Relaxed structures: I4/mmm TiAl3(001) on Cmc21 Gd3GaO6(110)

8 cells of TiAl3(001) on 3 of Gd3GaO6(110), with [110] along [001]; the film is strained by +1.0% and −0.8% in the plane and +0.0% along its normal. The learned potential PET-MAD placed the film on the substrate, for up to three pairs of terminations. DFT then relaxed up to 6 Å on each side of the interface, with the rest of the substrate held and the rest of the film rigid, and the same atoms of each slab alone.

The interface (72 Al, 18 Ga, 54 Gd, 108 O and 24 Ti atoms), relaxed in r2SCAN+rVV10:
276
Lattice="5.4484 0 0 0 21.4222 0 0 0 46.08" pbc="T T F"
O 1.18 6.855 6.822
O 1.18 13.996 6.822
O 1.18 21.137 6.822
O 1.304 2.862 7.073
Gd 0.459 4.82 7.099
O 1.304 10.003 7.073
Gd 0.459 11.96 7.099
O 1.304 17.143 7.073
Gd 0.459 19.101 7.099
Ga 0.491 1.279 7.553
Ga 0.491 8.42 7.553
Ga 0.491 15.561 7.553
O 4.146 1.398 7.872
O 4.146 8.539 7.872
O 4.146 15.68 7.872
O 4.213 4.799 8.343
O 4.213 11.94 8.343
O 4.213 19.081 8.343
Gd 2.949 6.745 8.448
Gd 2.949 13.886 8.448
Gd 2.949 21.027 8.448
O 1.555 4.996 8.907
O 1.555 12.137 8.907
O 1.555 19.278 8.907
Gd 2.767 3.044 8.978
Gd 2.767 10.184 8.978
Gd 2.767 17.325 8.978
O 1.464 1.11 9.223
O 1.464 8.251 9.223
O 1.464 15.392 9.223
O 4.154 6.877 10.329
O 4.154 14.018 10.329
O 4.154 21.159 10.329
Gd 0.008 4.856 10.51
Gd 0.008 11.997 10.51
Gd 0.008 19.137 10.51
O 4.22 2.964 10.713
O 4.22 10.104 10.713
O 4.22 17.245 10.713
O 1.492 3.222 10.999
O 1.492 10.363 10.999
O 1.492 17.504 10.999
Gd 0.26 1.367 11.111
Gd 0.26 8.508 11.111
Gd 0.26 15.649 11.111
O 1.312 6.468 11.721
O 1.312 13.609 11.721
O 1.312 20.75 11.721
Ga 3.138 6.652 11.858
Ga 3.138 13.793 11.858
Ga 3.138 20.934 11.858
O 4.097 5.167 12.469
O 4.097 12.308 12.469
O 4.097 19.448 12.469
Gd 2.968 3.183 12.59
Gd 2.968 10.324 12.59
Gd 2.968 17.465 12.59
O 3.892 0.855 12.93
O 3.892 7.995 12.93
O 3.892 15.136 12.93
O 1.168 1.53 13.468
O 1.168 8.67 13.468
O 1.168 15.811 13.468
Gd 0.243 6.341 13.808
Gd 0.243 13.482 13.808
Gd 0.243 20.623 13.808
O 1.372 4.358 13.929
O 1.372 11.499 13.929
O 1.372 18.64 13.929
Ga 0.413 2.873 14.54
Ga 0.413 10.013 14.54
Ga 0.413 17.154 14.54
O 4.043 3.081 14.707
O 4.043 10.222 14.707
O 4.043 17.363 14.707
Gd 2.968 1.04 15.276
Gd 2.968 8.181 15.276
Gd 2.968 15.322 15.276
O 4.209 6.309 15.459
O 4.209 13.449 15.459
O 4.209 20.59 15.459
O 1.485 6.579 15.675
O 1.485 13.72 15.675
O 1.485 20.861 15.675
Gd 2.716 4.657 15.964
Gd 2.716 11.798 15.964
Gd 2.716 18.939 15.964
O 1.372 2.607 16.124
O 1.372 9.748 16.124
O 1.372 16.889 16.124
O 4.097 1.363 17.237
O 4.097 8.504 17.237
O 4.097 15.644 17.237
Gd 5.44 6.453 17.397
Gd 5.44 13.594 17.397
Gd 5.44 20.735 17.397
O 4.209 4.531 17.686
O 4.209 11.672 17.686
O 4.209 18.813 17.686
O 1.485 4.802 17.902
O 1.485 11.943 17.902
O 1.485 19.084 17.902
Gd 0.243 2.929 18.085
Gd 0.243 10.07 18.085
Gd 0.243 17.211 18.085
O 1.318 0.888 18.654
O 1.318 8.029 18.654
O 1.318 15.17 18.654
Ga 3.138 1.097 18.821
Ga 3.138 8.238 18.821
Ga 3.138 15.379 18.821
O 4.097 6.752 19.431
O 4.097 13.893 19.431
O 4.097 21.034 19.431
Gd 2.968 4.769 19.552
Gd 2.968 11.91 19.552
Gd 2.968 19.05 19.552
O 3.892 2.44 19.892
O 3.892 9.581 19.892
O 3.892 16.722 19.892
O 1.168 3.115 20.431
O 1.168 10.256 20.431
O 1.168 17.396 20.431
Gd 0.243 0.786 20.771
Gd 0.243 7.927 20.771
Gd 0.243 15.068 20.771
O 1.372 5.944 20.892
O 1.372 13.084 20.892
O 1.372 20.225 20.892
Ga 0.432 4.444 21.508
Ga 0.418 11.608 21.482
Ga 0.413 18.721 21.472
O 4.064 4.655 21.715
O 4.051 11.787 21.708
O 4.053 18.917 21.671
Gd 2.976 2.645 22.33
Gd 2.971 9.789 22.299
O 4.22 0.808 22.447
O 4.218 7.925 22.408
Gd 2.988 16.921 22.449
O 4.247 15.062 22.488
O 1.478 1.069 22.599
O 1.491 8.169 22.616
O 1.505 15.273 22.64
Gd 2.732 20.535 22.807
Gd 2.726 6.262 22.889
Gd 2.735 13.41 22.932
O 1.383 18.482 23.031
O 1.368 4.173 23.11
O 1.353 11.331 23.066
Gd 0.066 8.081 24.308
Gd 5.44 0.83 24.362
O 4.046 9.898 24.399
O 4.169 17.216 24.429
O 4.108 2.893 24.535
Gd 0.085 15.235 24.454
O 4.186 6.207 24.625
O 4.266 13.261 24.623
O 4.201 20.337 24.559
O 1.471 20.67 24.616
O 1.448 6.383 24.782
Gd 0.243 11.577 25.037
O 1.541 13.45 24.953
Gd 0.375 18.712 25.018
Gd 0.169 4.528 25.083
O 1.547 16.727 25.339
O 1.324 9.636 25.489
Ga 2.66 2.392 25.78
Ga 3.048 9.838 25.988
Ga 3.18 17.052 26.119
Gd 2.888 20.869 26.236
Gd 2.849 6.175 26.416
Gd 3.126 13.52 26.45
O 4.267 15.446 26.541
O 1.974 3.979 26.627
O 4.943 0.475 26.729
O 4.008 11.287 26.738
O 1.544 19.239 26.902
O 4.771 5.23 27.083
O 3.316 8.366 27.166
Ti 4.413 16.214 28.393
Ti 4.837 0.427 28.527
Ti 2.035 3.219 28.576
Al 4.65 8.437 28.628
Ti 4.521 11.185 28.657
Ti 1.916 19.035 28.672
Ti 4.893 5.719 28.818
Ti 1.927 8.433 28.779
Al 1.747 16.312 28.813
Al 1.779 11.12 28.879
Al 4.62 19.033 28.85
Al 2.096 0.444 29.048
Al 4.739 3.051 29.038
Ti 1.89 13.717 29.076
Al 4.633 13.713 29.172
Al 2.081 5.831 29.299
Al 3.293 9.766 30.898
Al 3.279 17.728 30.881
Al 0.575 17.753 30.923
Al 0.618 20.427 30.9
Al 0.669 1.705 30.966
Al 3.384 1.718 30.976
Al 0.694 4.377 31.005
Al 3.42 4.397 31.015
Al 0.657 7.135 31.036
Al 3.447 7.162 31.016
Al 0.571 9.748 30.966
Al 0.559 12.393 31.048
Al 3.246 12.4 31.044
Al 0.554 15.086 31.018
Al 3.246 15.088 31.01
Al 3.35 20.417 30.956
Ti 1.994 0.371 33.049
Ti 4.684 19.107 33.038
Al 4.716 0.356 33.089
Al 2.003 3.046 33.119
Ti 4.729 3.037 33.065
Ti 2.013 5.728 33.092
Al 4.736 5.728 33.121
Al 1.991 8.415 33.109
Ti 4.714 8.407 33.089
Ti 1.943 11.078 33.114
Al 4.666 11.076 33.09
Al 1.951 13.766 33.129
Ti 4.674 13.759 33.128
Al 4.664 16.436 33.067
Ti 1.941 16.457 33.072
Al 1.964 19.12 33.075
Al 0.611 1.708 35.213
Al 3.336 1.708 35.212
Al 0.612 4.386 35.212
Al 3.335 4.386 35.213
Al 0.611 7.064 35.213
Al 3.336 7.064 35.212
Al 0.612 9.741 35.212
Al 3.335 9.742 35.213
Al 0.611 12.419 35.213
Al 3.336 12.419 35.212
Al 0.612 15.097 35.212
Al 3.335 15.097 35.213
Al 0.611 17.775 35.213
Al 3.336 17.775 35.212
Al 0.612 20.453 35.212
Al 3.335 20.453 35.213
Al 1.971 0.369 37.299
Al 4.695 3.047 37.299
Al 1.971 5.724 37.299
Al 4.695 8.402 37.299
Al 1.971 11.08 37.299
Al 4.695 13.758 37.299
Al 1.971 16.436 37.299
Al 4.695 19.113 37.299
Ti 4.697 0.368 37.358
Ti 1.973 3.046 37.358
Ti 4.697 5.724 37.358
Ti 1.973 8.401 37.358
Ti 4.697 11.079 37.358
Ti 1.973 13.757 37.358
Ti 4.697 16.435 37.358
Ti 1.973 19.112 37.358
Al 0.609 1.709 39.394
Al 3.334 1.711 39.397
Al 0.609 4.388 39.397
Al 3.334 4.386 39.394
Al 0.609 7.064 39.394
Al 3.334 7.066 39.397
Al 0.609 9.744 39.397
Al 3.334 9.742 39.394
Al 0.609 12.42 39.394
Al 3.334 12.422 39.397
Al 0.609 15.1 39.397
Al 3.334 15.098 39.394
Al 0.609 17.775 39.394
Al 3.334 17.777 39.397
Al 0.609 20.455 39.397
Al 3.334 20.453 39.394

The strained slab of I4/mmm TiAl3(001) alone (72 Al and 24 Ti atoms), relaxed in r2SCAN+rVV10:
96
Lattice="5.4484 0 0 0 21.4222 0 0 0 24" pbc="T T F"
Al 1.911 0.309 6.674
Al 4.637 2.986 6.672
Al 1.904 5.662 6.674
Al 4.658 8.343 6.674
Al 1.898 11.023 6.672
Al 4.644 13.704 6.673
Al 1.903 16.38 6.672
Al 4.649 19.058 6.674
Ti 4.635 0.313 6.759
Ti 1.915 2.983 6.76
Ti 4.626 5.664 6.762
Ti 1.937 8.344 6.763
Ti 4.62 11.023 6.762
Ti 1.922 13.703 6.761
Ti 4.625 16.381 6.76
Ti 1.927 19.055 6.76
Al 3.271 4.329 8.849
Al 0.557 7.005 8.846
Al 3.28 7.006 8.846
Al 0.553 9.684 8.846
Al 3.278 9.683 8.845
Al 0.547 12.362 8.846
Al 3.271 12.361 8.846
Al 0.553 15.04 8.85
Al 3.276 15.039 8.849
Al 0.552 1.65 8.854
Al 3.276 1.65 8.853
Al 0.545 4.328 8.85
Al 0.55 17.717 8.852
Al 3.275 17.717 8.851
Al 0.555 20.395 8.855
Al 3.279 20.394 8.852
Ti 1.913 0.311 11.02
Al 4.637 0.311 10.965
Al 1.913 2.99 10.963
Ti 4.638 2.989 11.02
Ti 1.913 5.667 11.02
Al 4.636 5.668 10.96
Al 1.916 8.345 10.959
Ti 4.64 8.345 11.02
Ti 1.912 11.022 11.02
Al 4.636 11.022 10.958
Al 1.914 13.7 10.96
Ti 4.638 13.7 11.02
Ti 1.912 16.378 11.02
Al 4.636 16.378 10.962
Al 1.916 19.055 10.964
Ti 4.64 19.056 11.02
Al 0.551 1.651 13.133
Al 3.277 1.651 13.131
Al 0.553 4.328 13.131
Al 3.275 4.329 13.133
Al 0.551 7.006 13.133
Al 3.277 7.006 13.131
Al 0.553 9.684 13.131
Al 3.275 9.684 13.133
Al 0.551 12.362 13.133
Al 3.277 12.362 13.131
Al 0.553 15.039 13.131
Al 3.275 15.04 13.133
Al 0.551 17.717 13.133
Al 3.277 17.717 13.131
Al 0.553 20.395 13.131
Al 3.275 20.395 13.133
Al 1.912 0.311 15.219
Al 4.636 2.989 15.219
Al 1.912 5.667 15.219
Al 4.636 8.345 15.219
Al 1.912 11.022 15.219
Al 4.636 13.7 15.219
Al 1.912 16.378 15.219
Al 4.636 19.056 15.219
Ti 4.637 0.31 15.277
Ti 1.913 2.988 15.277
Ti 4.637 5.666 15.277
Ti 1.913 8.344 15.277
Ti 4.637 11.022 15.277
Ti 1.913 13.699 15.277
Ti 4.637 16.377 15.277
Ti 1.913 19.055 15.277
Al 0.55 1.651 17.314
Al 3.274 1.653 17.316
Al 0.55 4.331 17.316
Al 3.274 4.329 17.314
Al 0.55 7.006 17.314
Al 3.274 7.008 17.316
Al 0.55 9.686 17.316
Al 3.274 9.684 17.314
Al 0.55 12.362 17.314
Al 3.274 12.364 17.316
Al 0.55 15.042 17.316
Al 3.274 15.04 17.314
Al 0.55 17.718 17.314
Al 3.274 17.72 17.316
Al 0.55 20.397 17.316
Al 3.274 20.395 17.314

The interface (72 Al, 18 Ga, 54 Gd, 108 O and 24 Ti atoms), relaxed in r2SCAN+rVV10:
276
Lattice="5.4484 0 0 0 21.4222 0 0 0 46.08" pbc="T T F"
O 1.18 6.855 6.812
O 1.18 13.996 6.812
O 1.18 21.137 6.812
O 1.304 2.862 7.063
Gd 0.459 4.82 7.09
O 1.304 10.003 7.063
Gd 0.459 11.96 7.09
O 1.304 17.143 7.063
Gd 0.459 19.101 7.09
Ga 0.491 1.279 7.544
Ga 0.491 8.42 7.544
Ga 0.491 15.561 7.544
O 4.146 1.398 7.862
O 4.146 8.539 7.862
O 4.146 15.68 7.862
O 4.213 4.799 8.333
O 4.213 11.94 8.333
O 4.213 19.081 8.333
Gd 2.949 6.745 8.438
Gd 2.949 13.886 8.438
Gd 2.949 21.027 8.438
O 1.555 4.996 8.898
O 1.555 12.137 8.898
O 1.555 19.278 8.898
Gd 2.767 3.044 8.968
Gd 2.767 10.184 8.968
Gd 2.767 17.325 8.968
O 1.464 1.11 9.214
O 1.464 8.251 9.214
O 1.464 15.392 9.214
O 4.154 6.877 10.32
O 4.154 14.018 10.32
O 4.154 21.159 10.32
Gd 0.008 4.856 10.5
Gd 0.008 11.997 10.5
Gd 0.008 19.137 10.5
O 4.22 2.964 10.703
O 4.22 10.104 10.703
O 4.22 17.245 10.703
O 1.492 3.222 10.99
O 1.492 10.363 10.99
O 1.492 17.504 10.99
Gd 0.26 1.367 11.101
Gd 0.26 8.508 11.101
Gd 0.26 15.649 11.101
O 1.312 6.468 11.711
O 1.312 13.609 11.711
O 1.312 20.75 11.711
Ga 3.138 6.652 11.849
Ga 3.138 13.793 11.849
Ga 3.138 20.934 11.849
O 4.097 5.167 12.459
O 4.097 12.308 12.459
O 4.097 19.448 12.459
Gd 2.968 3.183 12.58
Gd 2.968 10.324 12.58
Gd 2.968 17.465 12.58
O 3.892 0.855 12.92
O 3.892 7.995 12.92
O 3.892 15.136 12.92
O 1.168 1.53 13.459
O 1.168 8.67 13.459
O 1.168 15.811 13.459
Gd 0.243 6.341 13.799
Gd 0.243 13.482 13.799
Gd 0.243 20.623 13.799
O 1.372 4.358 13.92
O 1.372 11.499 13.92
O 1.372 18.64 13.92
Ga 0.413 2.873 14.53
Ga 0.413 10.013 14.53
Ga 0.413 17.154 14.53
O 4.043 3.081 14.697
O 4.043 10.222 14.697
O 4.043 17.363 14.697
Gd 2.968 1.04 15.267
Gd 2.968 8.181 15.267
Gd 2.968 15.322 15.267
O 4.209 6.309 15.449
O 4.209 13.449 15.449
O 4.209 20.59 15.449
O 1.485 6.579 15.665
O 1.485 13.72 15.665
O 1.485 20.861 15.665
Gd 2.716 4.657 15.954
Gd 2.716 11.798 15.954
Gd 2.716 18.939 15.954
O 1.372 2.607 16.114
O 1.372 9.748 16.114
O 1.372 16.889 16.114
O 4.097 1.363 17.227
O 4.097 8.504 17.227
O 4.097 15.644 17.227
Gd 5.44 6.453 17.387
Gd 5.44 13.594 17.387
Gd 5.44 20.735 17.387
O 4.209 4.531 17.677
O 4.209 11.672 17.677
O 4.209 18.813 17.677
O 1.485 4.802 17.892
O 1.485 11.943 17.892
O 1.485 19.084 17.892
Gd 0.243 2.929 18.075
Gd 0.243 10.07 18.075
Gd 0.243 17.211 18.075
O 1.318 0.888 18.645
O 1.318 8.029 18.645
O 1.318 15.17 18.645
Ga 3.138 1.097 18.811
Ga 3.138 8.238 18.811
Ga 3.138 15.379 18.811
O 4.097 6.752 19.422
O 4.097 13.893 19.422
O 4.097 21.034 19.422
Gd 2.968 4.769 19.543
Gd 2.968 11.91 19.543
Gd 2.968 19.05 19.543
O 3.892 2.44 19.883
O 3.892 9.581 19.883
O 3.892 16.722 19.883
O 1.168 3.115 20.421
O 1.168 10.256 20.421
O 1.168 17.396 20.421
Gd 0.243 0.786 20.761
Gd 0.243 7.927 20.761
Gd 0.243 15.068 20.761
O 1.372 5.944 20.882
O 1.372 13.084 20.882
O 1.372 20.225 20.882
Ga 0.409 4.457 21.471
Ga 0.415 11.599 21.478
Ga 0.422 18.742 21.487
O 4.045 4.654 21.658
O 4.048 11.793 21.673
O 4.053 18.936 21.679
Gd 2.961 2.637 22.27
Gd 2.962 9.766 22.276
Gd 2.979 16.911 22.291
O 4.226 0.787 22.424
O 4.205 7.911 22.395
O 4.233 15.054 22.437
O 1.489 1.004 22.636
O 1.472 8.161 22.621
O 1.498 15.283 22.639
Gd 2.708 6.248 22.856
Gd 2.742 13.378 22.9
Gd 2.741 20.535 22.908
O 1.355 4.189 23.038
O 1.362 11.347 23.056
O 1.377 18.504 23.064
O 4.07 2.906 24.276
O 4.095 9.981 24.289
O 4.161 17.165 24.277
Gd 0.061 0.972 24.369
Gd 0.008 8.045 24.355
Gd 0.082 15.199 24.387
O 4.186 6.151 24.559
O 4.29 13.253 24.592
O 4.28 20.469 24.619
O 1.448 6.335 24.782
O 1.537 13.455 24.884
O 1.529 20.649 24.887
Gd 0.185 4.463 25.003
Gd 0.246 11.521 25.033
Gd 0.265 18.731 25.055
O 1.345 2.543 25.442
O 1.376 9.587 25.434
O 1.424 16.79 25.426
Ga 3.065 2.832 25.881
Ga 3.111 9.712 25.896
Ga 3.158 16.984 25.859
Gd 2.895 6.328 26.345
Gd 3.065 13.415 26.395
Gd 3.053 20.73 26.41
O 4.04 8.232 26.625
O 3.994 15.493 26.643
O 3.937 1.41 26.692
O 3.926 4.325 26.714
O 3.869 18.508 26.726
O 3.876 11.186 26.761
Al 4.089 1.852 28.522
Al 3.992 8.001 28.54
Al 4.173 15.656 28.535
Al 3.939 4.598 28.592
Al 1.204 4.94 28.645
Al 4.002 10.712 28.587
Al 4.051 18.354 28.601
Al 1.338 2.26 28.794
Al 1.261 7.645 28.751
Al 1.312 10.299 28.794
Al 1.065 12.966 28.772
Al 1.286 18.343 28.797
Al 1.093 20.977 28.84
Al 1.398 15.598 28.85
Al 3.841 13.181 29.218
Al 3.909 20.846 29.217
Ti 2.694 6.278 30.626
Ti 5.299 3.559 30.682
Al 5.392 6.277 30.726
Ti 5.295 9.006 30.685
Ti 2.707 16.992 30.733
Al 2.582 3.592 30.824
Al 2.588 8.978 30.839
Al 5.407 16.989 30.815
Ti 2.592 0.906 30.858
Al 5.333 0.894 30.942
Ti 2.574 11.67 30.864
Al 5.317 11.676 30.918
Ti 5.351 14.368 30.899
Ti 5.336 19.61 30.922
Al 2.568 19.62 31.008
Al 2.581 14.366 31.078
Al 1.238 2.276 32.947
Al 3.961 2.276 32.935
Al 1.253 4.95 32.892
Al 3.982 4.951 32.885
Al 1.255 7.611 32.897
Al 3.982 7.61 32.884
Al 1.233 10.285 32.942
Al 3.954 10.292 32.938
Al 1.238 12.974 32.988
Al 3.975 12.973 33.002
Al 1.245 15.677 32.997
Al 3.99 15.668 32.976
Al 1.247 18.316 32.989
Al 3.981 18.321 32.972
Al 1.244 21.011 32.987
Al 3.972 21.009 32.995
Al 2.607 0.927 35.13
Ti 5.334 0.926 35.066
Ti 2.61 3.604 35.066
Al 5.332 3.604 35.13
Al 2.607 6.282 35.13
Ti 5.334 6.282 35.066
Ti 2.61 8.959 35.066
Al 5.332 8.96 35.13
Al 2.607 11.638 35.13
Ti 5.334 11.637 35.066
Ti 2.61 14.315 35.066
Al 5.332 14.316 35.13
Al 2.607 16.993 35.13
Ti 5.334 16.993 35.066
Ti 2.61 19.671 35.066
Al 5.332 19.671 35.13
Al 1.243 2.267 37.267
Al 3.971 2.267 37.267
Al 1.247 4.945 37.267
Al 3.967 4.945 37.267
Al 1.243 7.623 37.267
Al 3.971 7.623 37.267
Al 1.247 10.301 37.267
Al 3.967 10.3 37.267
Al 1.243 12.978 37.267
Al 3.971 12.978 37.267
Al 1.247 15.656 37.267
Al 3.967 15.656 37.267
Al 1.243 18.334 37.267
Al 3.971 18.334 37.267
Al 1.247 21.012 37.267
Al 3.967 21.011 37.267
Ti 2.606 0.929 39.313
Ti 5.33 3.607 39.313
Ti 2.606 6.285 39.313
Ti 5.33 8.963 39.313
Ti 2.606 11.64 39.313
Ti 5.33 14.318 39.313
Ti 2.606 16.996 39.313
Ti 5.33 19.674 39.313
Al 5.329 0.928 39.418
Al 2.604 3.606 39.418
Al 5.329 6.284 39.418
Al 2.604 8.962 39.418
Al 5.329 11.639 39.418
Al 2.604 14.317 39.418
Al 5.329 16.995 39.418
Al 2.604 19.673 39.418

The strained slab of I4/mmm TiAl3(001) alone (72 Al and 24 Ti atoms), relaxed in r2SCAN+rVV10:
96
Lattice="5.4484 0 0 0 21.4222 0 0 0 24" pbc="T T F"
Al 1.234 2.252 6.706
Al 3.959 2.253 6.706
Al 1.235 4.93 6.706
Al 3.959 4.931 6.706
Al 1.234 7.608 6.706
Al 3.959 7.609 6.706
Al 1.235 10.286 6.706
Al 3.959 10.286 6.706
Al 1.234 12.963 6.706
Al 3.959 12.964 6.706
Al 1.235 15.641 6.706
Al 3.959 15.642 6.706
Al 1.234 18.319 6.706
Al 3.959 18.32 6.706
Al 1.235 20.997 6.707
Al 3.959 20.997 6.706
Ti 2.597 0.914 8.696
Ti 5.321 3.592 8.696
Ti 2.597 6.269 8.696
Ti 5.321 8.947 8.696
Ti 2.597 11.625 8.696
Ti 5.321 14.303 8.696
Ti 2.597 16.98 8.696
Ti 5.321 19.658 8.696
Al 5.321 0.914 8.806
Al 2.597 3.592 8.805
Al 5.321 6.269 8.805
Al 2.597 8.947 8.805
Al 5.321 11.625 8.805
Al 2.597 14.303 8.805
Al 5.321 16.98 8.805
Al 2.597 19.658 8.806
Al 1.235 2.253 10.851
Al 3.959 2.252 10.851
Al 1.235 4.93 10.851
Al 3.959 4.931 10.851
Al 1.235 7.608 10.851
Al 3.959 7.608 10.851
Al 1.235 10.286 10.851
Al 3.959 10.286 10.851
Al 1.235 12.964 10.851
Al 3.959 12.964 10.851
Al 1.235 15.641 10.851
Al 3.959 15.642 10.851
Al 1.235 18.319 10.851
Al 3.959 18.319 10.851
Al 1.235 20.997 10.851
Al 3.959 20.997 10.851
Al 2.595 0.914 13.026
Ti 5.322 0.913 12.962
Ti 2.598 3.591 12.962
Al 5.32 3.592 13.026
Al 2.595 6.269 13.026
Ti 5.322 6.269 12.962
Ti 2.598 8.947 12.962
Al 5.32 8.947 13.026
Al 2.595 11.625 13.026
Ti 5.322 11.624 12.962
Ti 2.598 14.302 12.962
Al 5.32 14.303 13.026
Al 2.595 16.981 13.026
Ti 5.322 16.98 12.962
Ti 2.598 19.658 12.962
Al 5.32 19.658 13.026
Al 1.231 2.254 15.163
Al 3.959 2.255 15.163
Al 1.235 4.932 15.163
Al 3.955 4.932 15.163
Al 1.231 7.61 15.163
Al 3.959 7.61 15.163
Al 1.235 10.288 15.163
Al 3.955 10.288 15.163
Al 1.231 12.965 15.163
Al 3.959 12.966 15.163
Al 1.235 15.643 15.163
Al 3.955 15.643 15.163
Al 1.231 18.321 15.163
Al 3.959 18.321 15.163
Al 1.235 20.999 15.163
Al 3.955 20.999 15.163
Ti 2.594 0.916 17.209
Ti 5.318 3.594 17.209
Ti 2.594 6.272 17.209
Ti 5.318 8.95 17.209
Ti 2.594 11.628 17.209
Ti 5.318 14.305 17.209
Ti 2.594 16.983 17.209
Ti 5.318 19.661 17.209
Al 5.317 0.916 17.314
Al 2.592 3.594 17.314
Al 5.317 6.271 17.314
Al 2.592 8.949 17.314
Al 5.317 11.627 17.314
Al 2.592 14.305 17.314
Al 5.317 16.982 17.314
Al 2.592 19.66 17.314
